Relaxed structures: LaAgZn2

Films of LaAgZn2 with (001) faces were cut to different thicknesses. Each has the bulk's composition, and bare surfaces. Indices refer to the conventional cell of the ordered crystal (Pnma). The in-plane lattice was held at the bulk's, and all atoms relaxed.

LaAgZn2 (Pnma), relaxed in PBEsol:
{"group": "Pnma", "cell": {"a": 6.978, "b": 4.492, "c": 10.212}, "sites": [["Ag", "4c", 0.0352, 0.75, 0.5999], ["La", "4c", 0.2182, 0.25, 0.8317], ["Zn", "4c", 0.0871, 0.25, 0.1407], ["Zn", "4c", 0.2075, 0.75, 0.0383]]}

The (001) surface of LaAgZn2 (Pnma), 5.1 Å film, relaxed in r2SCAN:
8
Lattice="7.0849 0 0 0 4.5359 0 0 0 16.4373" pbc="T T F"
La 1.493 1.134 6.556
Zn 6.512 3.402 6.903
Ag 3.829 3.402 7.319
Zn 5.486 1.134 7.642
Zn 1.599 3.402 8.795
Ag 3.256 1.134 9.119
Zn 0.573 1.134 9.535
La 5.592 3.402 9.881

The (001) surface of LaAgZn2 (Pnma), 5.1 Å film, relaxed in PBEsol:
8
Lattice="6.9782 0 0 0 4.4917 0 0 0 16.4373" pbc="T T F"
La 1.526 1.123 6.563
Zn 6.461 3.369 6.959
Ag 3.787 3.369 7.307
Zn 5.393 1.123 7.645
Zn 1.585 3.369 8.793
Ag 3.191 1.123 9.13
Zn 0.517 1.123 9.478
La 5.452 3.369 9.874

The (001) surface of LaAgZn2 (Pnma), 10.2 Å film, relaxed in r2SCAN:
16
Lattice="7.0849 0 0 0 4.5359 0 0 0 21.543" pbc="T T F"
La 1.558 1.134 6.562
Zn 6.437 3.402 6.859
Zn 5.404 1.134 7.423
Ag 3.785 3.402 7.401
Zn 1.42 3.402 8.567
Ag 3.363 1.134 9.293
Zn 0.741 1.134 9.662
La 5.632 3.402 9.93
La 2.09 3.402 11.614
Zn 4.283 1.134 11.881
Ag 6.906 1.134 12.25
Zn 4.962 3.402 12.976
Zn 1.861 1.134 14.12
Ag 0.242 3.402 14.142
Zn 2.894 3.402 14.684
La 5.101 1.134 14.981

The (001) surface of LaAgZn2 (Pnma), 10.2 Å film, relaxed in PBEsol:
16
Lattice="6.9782 0 0 0 4.4917 0 0 0 21.543" pbc="T T F"
La 1.606 1.123 6.606
Zn 6.395 3.369 6.934
Ag 3.758 3.369 7.425
Zn 5.34 1.123 7.543
Zn 1.417 3.369 8.592
Ag 3.265 1.123 9.323
Zn 0.642 1.123 9.634
La 5.49 3.369 9.967
La 2.001 3.369 11.576
Zn 4.131 1.123 11.909
Ag 6.754 1.123 12.22
Zn 4.907 3.369 12.951
Zn 1.851 1.123 14
Ag 0.269 3.369 14.118
Zn 2.906 3.369 14.609
La 5.095 1.123 14.937

The (001) surface of LaAgZn2 (Pnma), 15.3 Å film, relaxed in r2SCAN:
24
Lattice="7.0849 0 0 0 4.5359 0 0 0 26.6488" pbc="T T F"
La 1.535 1.134 6.524
Zn 6.424 3.402 6.796
Zn 5.402 1.134 7.388
Ag 3.771 3.402 7.358
Zn 1.401 3.402 8.535
Ag 3.346 1.134 9.236
Zn 0.714 1.134 9.634
La 5.612 3.402 9.906
La 2.04 3.402 11.601
Zn 4.212 1.134 11.873
Ag 6.86 1.134 12.272
Zn 5.01 3.402 12.917
Zn 2.075 1.134 13.732
Ag 0.225 3.402 14.377
Zn 2.873 3.402 14.776
La 5.045 1.134 15.048
La 1.473 1.134 16.743
Zn 6.371 3.402 17.015
Ag 3.738 3.402 17.413
Zn 5.684 1.134 18.114
Ag 3.314 1.134 19.291
Zn 1.683 3.402 19.261
Zn 0.661 1.134 19.852
La 5.55 3.402 20.125

The (001) surface of LaAgZn2 (Pnma), 15.3 Å film, relaxed in PBEsol:
24
Lattice="6.9782 0 0 0 4.4917 0 0 0 26.6488" pbc="T T F"
La 1.586 1.123 6.605
Zn 6.391 3.369 6.907
Ag 3.757 3.369 7.425
Zn 5.355 1.123 7.548
Zn 1.415 3.369 8.597
Ag 3.264 1.123 9.304
Zn 0.634 1.123 9.645
La 5.491 3.369 9.979
La 1.971 3.369 11.604
Zn 4.098 1.123 11.915
Ag 6.725 1.123 12.278
Zn 4.952 3.369 12.946
Zn 2.027 1.123 13.703
Ag 0.253 3.369 14.37
Zn 2.88 3.369 14.734
La 5.008 1.123 15.044
La 1.487 1.123 16.669
Zn 6.344 3.369 17.004
Ag 3.714 3.369 17.345
Zn 5.563 1.123 18.052
Zn 1.623 3.369 19.101
Ag 3.221 1.123 19.224
Zn 0.587 1.123 19.742
La 5.393 3.369 20.044
